Relaxed structures: amorphous Ta38Zr30Hf18Lu14 oxide

A learned potential made each cell by melting and quenching, and DFT then relaxed it at 0 K.

A cell of the glass, with its volume free (Hf6Lu4O68Ta12Zr10), relaxed in r2SCAN+rVV10:
100
Lattice="10.9296 0 0 0 10.9296 0 0 0 10.9296" pbc="T T T"
O 9.85 6.203 0.24
Zr 6.069 6.157 0.312
Hf 9.056 8.57 0.256
Hf 9.442 4.166 0.41
O 7.652 10.308 0.466
O 3 10.515 0.577
Ta 0.785 6.688 0.963
Ta 4.244 1.065 1.119
O 0.125 8.576 1.148
Ta 2.846 4.352 1.153
O 0.982 4.709 1.28
Hf 3.791 8.717 1.383
O 3.025 2.58 1.547
O 5.214 10.324 1.492
O 4.444 5.181 1.732
O 2.482 7.072 1.682
O 0.901 0.627 1.836
O 5.893 1.955 1.803
O 8.349 7.864 1.941
O 5.418 7.633 1.998
O 6.9 5.435 2.214
Zr 7.034 0.123 2.276
O 9.033 4.298 2.367
O 8.291 1.762 2.578
O 10.793 6.582 2.743
O 2.331 9.37 2.892
Zr 7.173 3.332 3.036
O 3.71 0.843 3.146
Zr 8.795 6.358 3.111
O 8.581 10.344 3.25
Ta 1.807 0.333 3.422
Hf 0.474 8.49 3.366
Ta 5.458 6.397 3.472
Lu 9.699 1.149 4.127
O 5.953 10.359 4.065
O 0.255 10.348 4.194
O 0.994 1.92 4.251
O 5.725 4.57 4.277
O 6.993 7.132 4.298
O 9.557 8.124 4.293
O 4.077 6.999 4.47
O 6.022 2.116 4.579
O 8.48 3.118 4.797
O 1.958 4.848 4.79
Lu 7.701 9.177 4.773
Ta 4.672 0.588 4.954
O 1.065 7.631 5.012
O 9.351 5.692 5.134
O 2.92 10.785 5.315
O 3.752 2.373 5.486
Zr 1.795 3.226 5.647
O 8.706 0.15 5.796
Ta 5.344 3.518 5.862
Lu 2.625 6.567 6.041
Hf 10.259 7.342 6.085
Ta 8.935 4.198 6.296
O 10.728 3.436 6.377
O 4.096 4.814 6.452
O 8.605 8.584 6.639
O 5.452 0.419 6.679
O 6.96 4.165 6.748
O 0.322 0.711 6.984
O 3.075 8.563 7.035
O 0.054 9.133 7.004
O 0.644 6.292 7.236
Zr 1.896 10.225 7.242
Ta 9.593 10.435 7.286
O 8.918 6.082 7.649
O 2.059 3.518 7.794
O 5.881 7.564 7.834
O 3.073 0.844 7.936
O 4.992 2.95 7.893
O 8.928 3.361 8.062
O 3.263 6.223 8.26
Zr 7.777 7.755 8.346
Zr 0.02 2.578 8.407
Ta 4.817 0.793 8.523
Ta 3.683 4.431 8.492
O 9.533 0.998 8.555
O 8.148 9.933 8.648
Zr 4.18 8.097 8.667
Lu 6.955 3.549 8.968
Hf 10.683 6.179 9.011
O 4.909 9.984 9.102
O 6.77 1.368 9.171
O 1.732 9.759 9.19
O 9.689 7.924 9.321
O 5.323 5.009 9.597
O 10.713 4.243 9.651
O 0.917 1.624 9.903
Ta 8.328 0.587 10.019
O 1.302 6.795 10.086
O 4.441 1.653 10.286
O 2.922 4.238 10.266
O 7.287 7.542 10.375
O 9.946 10.408 10.63
O 7.64 4.708 10.696
O 4.33 7.632 10.665
Zr 1.013 10.815 10.745
O 8.827 2.259 10.767

A cell of the glass, with its volume free (Hf6Lu5O70Ta13Zr9), relaxed in r2SCAN+rVV10:
103
Lattice="10.9326 0 0 0 10.9326 0 0 0 10.9326" pbc="T T T"
Hf 6.114 3.656 0.041
Zr 6.08 7.051 0.024
Ta 9.048 8.165 0.189
O 4.231 4.483 0.329
Hf 5.693 0.047 0.424
O 5.15 1.964 0.846
Ta 0.086 5.739 0.818
O 7.693 0.567 0.889
O 3.98 7.325 0.919
O 10.882 7.755 1.042
O 5.916 8.988 1.057
O 10.097 1.771 1.222
O 7.87 6.991 1.215
O 1.551 0.172 1.27
O 2.025 5.367 1.334
O 9.42 4.895 1.372
O 7.351 3.476 1.532
O 2.102 2.646 1.646
O 5.988 5.509 1.588
O 8.652 9.195 1.878
Hf 1.046 9.233 2.046
O 4.462 10.792 2.112
Zr 3.916 5.569 2.294
Ta 7.809 5.254 2.352
Ta 0.842 1.555 2.59
Ta 4.648 8.852 2.559
Lu 8.378 2.007 2.739
O 0.144 5.755 2.829
Zr 4.315 1.871 2.917
O 2.755 8.819 2.889
O 10.826 10.785 2.969
O 4.242 3.847 3.329
O 5.003 7.134 3.324
O 6.306 1.568 3.361
O 10.794 8.5 3.516
Ta 9.277 9.593 3.542
O 2.291 1.183 3.801
O 10.474 2.344 3.773
O 8.109 3.875 3.779
O 7.89 6.331 3.933
O 2.699 5.953 3.994
O 5.774 9.451 4.037
O 8.364 0.299 4.158
Ta 0.861 5.508 4.475
Zr 6.405 0.28 4.922
O 4.532 1.059 4.886
O 1.458 3.706 4.874
O 8.468 8.695 4.998
Lu 6.26 7.52 5.241
O 5.98 5.292 5.318
O 0.598 7.181 5.322
Hf 7.927 4.859 5.527
O 10.172 4.868 5.46
Lu 3.902 5.046 5.596
Ta 10.821 2.874 5.749
Zr 2.802 0.759 5.885
O 0.669 1.07 6.124
O 4.219 7.254 6.104
O 3.158 9.801 6.091
O 8.951 2.817 6.243
Zr 2.29 7.858 6.375
Zr 9.881 7.881 6.36
O 3.7 3.117 6.556
O 8.04 6.733 6.682
O 7.056 1.048 6.824
O 1.985 5.746 6.819
O 0.526 9.092 6.78
O 6.237 9.517 6.772
O 0.606 3.264 7.447
O 7.219 4.49 7.452
O 9.056 9.412 7.581
O 4.015 0.877 7.654
O 10.341 6.577 7.841
Ta 7.504 10.436 7.895
Lu 10.87 10.823 7.858
Hf 8.004 2.816 8.112
Lu 4.357 9.69 8.126
Ta 3.942 2.675 8.339
Zr 0.697 5.044 8.349
O 2.693 8.221 8.331
O 8.94 0.878 8.543
O 1.975 10.626 8.484
O 9.43 4.235 8.637
Zr 8.357 5.941 8.626
O 2.789 4.13 8.903
O 5.689 2.907 8.979
O 6.416 10.541 9.398
O 4.82 7.769 9.489
O 7.681 7.869 9.734
O 1.699 6.342 9.928
O 0.214 0.806 9.95
O 2.889 1.923 9.979
O 6.815 5.361 9.99
O 7.988 2.497 10.144
Ta 2.93 7.692 10.146
O 3.994 10.451 10.248
Ta 2.086 0.184 10.272
O 9.775 6.502 10.302
O 9.398 9.935 10.445
O 0.466 4.278 10.479
Ta 9.185 1.007 10.662
Hf 2.389 3.795 10.917
O 1.874 9.083 10.898

A cell of the glass, with its volume free (Hf6Lu4O68Ta12Zr10), relaxed in r2SCAN+rVV10:
100
Lattice="10.8697 0 0 0 10.8697 0 0 0 10.8697" pbc="T T T"
O 7.561 8.357 0.022
Hf 5.434 3.553 0.241
Ta 4.619 0.384 0.258
Hf 9.617 8.268 0.259
O 7.127 4.496 0.419
O 9.301 6.293 0.553
O 8.918 2.593 0.763
Hf 1.948 4.489 0.758
Ta 2.099 8.261 0.819
Lu 7.813 0.697 0.905
O 3.735 9.645 0.857
O 1.3 10.073 0.939
O 5.925 1.806 1.038
O 10.708 4.23 0.96
Lu 5.501 8.201 0.957
O 6.093 10.277 1.004
O 9.368 10.092 1.067
O 3.212 1.381 1.417
O 3.822 3.984 1.419
O 1.642 6.356 1.374
O 0.45 1.411 1.737
O 0.024 8.232 2.079
Ta 10.068 2.772 2.341
Lu 10.586 6.039 2.339
O 3.275 7.858 2.529
Zr 10.736 10.408 2.484
O 6.534 7.3 2.608
O 1.43 3.639 2.674
O 8.891 1.147 2.794
Ta 3.055 2.592 2.945
O 9.341 4.426 3.219
O 4.842 2.066 3.565
O 9.208 7.198 3.694
O 1.386 9.561 3.813
O 6.448 4.912 3.99
Ta 7.466 6.567 3.976
O 3.658 4.235 4.176
Ta 3.065 8.694 4.158
O 4.165 10.179 4.17
O 2.159 1.608 4.316
O 10.255 2.39 4.332
O 9.808 10.047 4.33
O 0.409 5.901 4.522
Hf 10.785 8.184 4.727
Ta 5.447 3.537 4.785
O 6.943 10.566 4.767
Zr 8.569 0.777 4.892
O 6.874 2.22 4.937
Zr 10.149 4.263 5.162
O 4.3 7.398 5.208
Zr 5.26 0.604 5.263
O 7 7.757 5.309
O 1.86 7.76 5.419
Lu 2.415 5.618 5.584
O 8.457 5.399 5.79
O 4.153 2.447 5.96
O 1.189 3.74 6.124
Ta 1.832 1.797 6.228
Ta 5.566 7.941 6.54
O 10.188 8.305 6.52
O 2.933 0.218 6.697
O 9.103 3.179 6.661
O 6.015 4.019 6.67
O 5.102 9.86 6.725
O 0.188 1.291 6.858
O 8.37 0.499 7.02
O 5.793 1.283 7.392
Ta 7.771 4.42 7.353
O 3.401 4.978 7.416
O 0.817 5.985 7.6
O 6.067 6.442 7.603
O 7.043 8.844 7.812
O 2.522 2.492 7.94
O 4.052 8.008 7.922
Zr 4.558 2.96 7.978
O 1.759 9.179 8.115
Ta 3.435 9.932 8.143
Zr 0.277 7.815 8.181
Ta 6.82 10.75 8.158
Hf 9.465 1.76 8.318
Zr 1.392 4.178 8.448
O 8.391 5.596 8.748
O 7.854 3.112 8.809
O 10.386 3.592 8.981
Hf 4.102 6.245 9.037
O 9.365 8.1 9.115
Zr 7.391 7.349 9.18
O 5.076 4.438 9.308
O 5.233 10.267 9.338
O 7.866 0.55 9.539
O 10.651 0.796 9.579
O 2.928 0.147 9.67
O 4.705 2.023 9.824
O 2.398 5.321 9.807
O 5.685 6.814 10.179
O 1.704 2.947 10.348
O 0.682 7.996 10.327
Zr 8.955 4.399 10.539
O 3.335 7.602 10.461
Zr 1.347 0.993 10.696

A cell of the glass, with its volume free (Hf5Lu5O70Ta13Zr10), relaxed in r2SCAN+rVV10:
103
Lattice="11.0928 0 0 0 11.0928 0 0 0 11.0928" pbc="T T T"
Hf 8.681 7.987 0.137
Ta 6.678 1.299 0.151
O 4.687 1.446 0.236
O 2.239 2.401 0.196
Ta 0.862 3.746 0.463
Zr 2.561 8.186 0.613
Lu 2.861 0.425 0.697
O 1.372 9.815 0.717
O 6.896 8.499 0.773
O 7.23 2.728 1.176
O 4.586 8.203 1.243
Ta 10.906 10.718 1.301
O 6.454 5.957 1.421
O 0.594 5.278 1.519
O 9.873 9.09 1.488
O 6.652 11.047 1.49
O 4.386 3.813 1.562
O 2.993 6.46 1.705
O 0.035 2.776 1.888
O 8.962 6.842 1.906
Hf 5.675 9.535 2.305
O 3.703 10.342 2.306
O 0.933 7.831 2.405
O 1.259 0.503 2.458
O 9.762 0.535 2.577
Ta 1.719 6.034 2.935
Ta 10.168 7.817 3.151
Ta 4.091 3.642 3.341
Zr 7.227 6.093 3.318
Ta 10.971 1.705 3.43
O 2.314 4.207 3.397
O 4.143 1.785 3.514
O 6.518 8.097 3.487
O 8.298 4.54 3.985
O 5.322 4.986 3.954
O 0 6.232 4.003
Zr 3.081 0.098 4.051
O 10.299 9.339 4.3
O 5.198 10.283 4.324
O 8.88 7.068 4.449
O 10.752 3.341 4.501
O 2.531 6.742 4.622
O 1.28 1.304 4.787
O 9.792 1.238 5.096
Hf 9.788 5.157 5.071
O 7.604 10.166 5.237
O 2.343 9.671 5.282
O 6.69 6.386 5.541
Hf 6.449 8.425 5.5
O 3.883 3.671 5.72
O 4.591 7.776 5.754
Zr 5.973 0.321 5.861
O 3.823 0.732 5.937
Zr 9.525 10.4 5.863
Zr 4.812 5.614 5.955
Ta 2.653 7.93 6.1
Ta 0.073 2.3 6.267
O 0.105 4.227 6.613
O 9.093 5.634 6.939
O 0.891 7.999 6.882
O 11.011 0.372 7.009
O 5.768 2.05 6.993
O 5.705 9.963 7.119
O 1.813 2.106 7.158
Ta 3.789 2.421 7.162
O 3.201 6.295 7.222
O 7.381 8.058 7.343
Lu 1.973 10.856 7.254
O 8.082 0.296 7.481
O 5.828 5.06 7.555
O 9.643 9.287 7.64
O 9.845 2.497 7.803
O 3.244 9.1 7.763
Zr 7.417 6.127 7.955
Lu 7.519 2.359 8.333
Zr 10.247 4.581 8.397
O 3.625 0.652 8.48
O 0.608 6.003 8.484
Hf 7.466 9.701 8.546
O 3.608 3.601 8.598
Ta 0.058 8.17 8.627
Lu 9.994 0.311 9.028
O 8.23 4.412 9.016
O 0.682 9.937 8.962
Ta 4.483 10.024 8.987
Zr 2.522 6.038 9.144
O 5.764 8.536 9.423
O 6.113 11.05 9.472
O 9.751 7.277 9.581
O 6.093 2.873 9.899
O 1.409 7.67 10.043
O 8.248 1.354 10.059
O 7.368 6.656 10.1
O 8.741 9.719 10.09
O 10.698 3.779 10.222
O 3.762 7.24 10.22
O 5.196 5.228 10.471
Zr 4.124 3.377 10.647
O 2.357 4.739 10.636
O 3.546 9.87 10.576
O 10.838 0.703 10.944
Lu 7.181 4.466 11.012
Ta 5.578 7.126 11.012

A cell of the glass, with its volume free (Hf6Lu4O68Ta12Zr10), relaxed in r2SCAN+rVV10:
100
Lattice="10.8208 0 0 0 10.8208 0 0 0 10.8208" pbc="T T T"
O 1.678 8.012 0.115
Hf 3.246 0.976 0.173
O 1.26 1.69 0.183
Ta 5.627 9.632 0.314
Zr 8.631 0.249 0.406
Zr 5.813 6.393 0.443
O 7.296 2.112 0.495
O 7.607 5.275 0.537
O 6.915 8.193 0.454
O 10.33 6.353 0.71
O 9.503 3.804 0.923
O 9.352 9.052 1.09
O 4.864 0.372 1.239
Hf 3.301 4.536 1.218
Ta 7.593 3.541 1.539
O 1.277 4.542 1.52
O 3.477 2.561 1.556
O 2.343 10.17 1.631
O 9.701 1.233 1.715
Hf 2.981 8.106 1.741
Zr 0.293 2.607 1.83
O 4.082 6.375 1.764
O 7.119 10.283 1.993
O 5.869 4.339 2.17
O 4.89 9.034 2.214
Hf 7.957 8.305 2.272
Ta 0.103 5.783 2.616
O 6.456 6.868 2.55
O 1.49 6.968 2.6
O 9.18 6.777 2.895
O 1.603 1.65 3.127
O 5.69 1.833 3.123
Ta 5.513 10.689 3.243
O 8.105 3.083 3.296
O 10.667 3.915 3.372
O 3.453 4.571 3.395
Ta 1.784 10.598 3.436
Hf 3.813 2.545 3.565
Ta 5.674 5.555 3.687
O 10.8 10.178 3.722
O 3.751 0.436 3.802
O 2.747 8.79 3.791
O 8.058 8.739 4.273
O 7.295 5.515 4.576
O 10.709 5.989 4.648
O 6.728 0.449 4.787
Zr 6.927 2.545 4.778
O 5.263 3.724 4.819
O 5.237 9.27 4.865
O 4.596 6.617 4.992
Zr 8.897 6.933 5.002
O 2.714 2.782 5.276
Ta 3.602 8.239 5.422
Lu 10.291 3.854 5.469
O 1.814 10.494 5.475
O 0.006 1.751 5.738
Lu 3.183 4.876 5.668
Zr 10.469 10.324 5.748
O 2.188 6.936 5.769
O 10.313 8.286 5.989
Hf 7.048 9.524 5.956
O 8.383 3 6.068
Zr 1.926 1.477 6.543
O 7.494 7.601 6.595
O 8.617 10.707 6.573
O 1.135 4.663 6.683
O 9.38 5.787 6.764
Zr 0.541 6.774 6.985
O 3.826 0.827 7.118
O 6.299 4.959 7.103
O 3.496 8.69 7.246
O 0.417 0.116 7.603
O 3.622 4.068 7.646
O 6.061 9.931 7.59
Lu 8.503 1.733 7.73
O 6.413 1.977 7.878
Ta 7.523 6.067 7.856
Ta 5.155 0.573 8.338
O 1.402 2.352 8.342
O 2.213 6.3 8.519
O 0.7 8.229 8.509
Ta 1.936 4.395 8.624
Lu 5.423 3.825 8.781
O 8.12 4.385 8.916
O 0.05 4.598 9.233
O 6.357 6.556 9.227
Zr 2.71 8.522 9.168
O 9.159 6.861 9.332
Ta 0.476 0.831 9.375
O 9.522 1.641 9.606
O 4.409 1.931 9.641
O 4.336 10.208 9.717
O 2.022 10.484 9.678
O 10.168 10.169 10.011
O 6.878 10.647 10.075
Ta 9.377 5.113 10.226
O 2.545 3.958 10.259
Zr 10.497 8.141 10.378
O 4.836 4.775 10.606
O 4.301 8.059 10.701

A cell of the glass, with its volume free (Hf6Lu5O65Ta11Zr9), relaxed in r2SCAN+rVV10:
96
Lattice="10.7488 0 0 0 10.7488 0 0 0 10.7488" pbc="T T T"
O 8.503 8.395 0.006
Ta 6.304 1.523 0.102
Lu 6.83 6.806 0.05
Zr 9.449 1.093 0.431
O 1.168 4.72 0.436
Zr 9.839 5.094 0.373
O 5.447 8.391 0.587
Zr 1.454 2.699 0.709
Ta 1.512 8.356 0.71
Ta 4.381 9.804 0.778
O 10.677 7.039 1.047
O 5.084 2.554 1.109
O 2.744 6.934 1.123
O 7.543 4.292 1.226
O 7.714 1.768 1.517
Hf 5.495 4.459 1.585
O 0.136 1.37 1.738
O 8.297 6.605 1.785
Ta 9.274 8.32 1.806
O 8.945 10.298 1.756
O 5.623 0.165 1.886
O 3.501 4.586 1.906
O 0.335 9.265 1.93
O 2.803 9.653 1.875
O 2.613 1.805 2.125
O 9.947 4.331 2.496
O 5.651 6.266 2.524
Ta 8.088 3.571 2.931
O 7.428 8.748 2.888
Zr 7.514 0.028 3.102
Lu 1.397 0.2 3.055
Hf 3.374 6.241 3.068
Lu 4.456 1.792 3.251
O 6.195 3.417 3.317
O 3.882 8.116 3.628
Zr 7.174 6.899 3.744
O 1.543 6.191 3.777
O 9.633 7.604 3.809
O 8.633 1.954 3.852
Zr 10.408 5.664 4.095
O 8.193 5.067 4.159
O 3.296 0.181 4.349
O 6.074 0.776 4.444
O 4.431 5.517 4.676
O 1.269 9.205 4.68
O 8.851 10.18 4.718
O 0.698 1.628 4.762
O 3.543 2.971 4.9
Ta 3.182 9.113 4.982
Zr 9.492 1.136 5.544
O 0.62 4.299 5.478
O 6.891 7.377 5.61
Ta 1.831 2.882 5.682
Hf 10.299 8.583 5.782
O 5.038 9.462 5.756
O 10.11 6.473 6.044
Ta 4.606 4.562 6.239
Ta 5.867 0.337 6.315
O 7.578 1.381 6.472
O 3.332 7.867 6.482
O 10.504 10.492 6.626
O 6.052 3.376 6.716
O 2.856 4.351 6.936
O 8.319 4.586 7.145
O 1.031 8.05 7.127
O 4.572 1.229 7.214
Lu 1.237 5.899 7.218
Hf 5.585 7.91 7.153
O 5.142 5.919 7.34
O 1.672 2.123 7.377
O 9.605 2.15 7.5
O 9.181 8.393 7.544
Ta 7.706 2.948 7.642
O 6.742 9.895 7.551
Zr 8.876 6.34 7.992
O 2.136 10.407 8.026
Hf 0.362 0.737 8.251
Ta 2.509 8.535 8.412
O 4.417 8.754 8.514
O 7.035 7.524 8.679
O 10.577 5.667 8.757
Lu 3.253 1.48 8.89
O 2.59 6.525 8.936
Zr 8.128 9.369 8.995
O 6.931 2.624 9.379
O 9.722 10.713 9.455
O 0.842 8.465 9.719
O 8.346 5.585 9.841
O 1.32 1.279 9.996
O 3.032 3.32 10.033
O 4.727 0.514 10.204
O 7.408 0.101 10.298
O 2.948 9.233 10.309
Hf 3.046 5.309 10.475
O 5.103 5.411 10.588
O 9.947 3.029 10.713
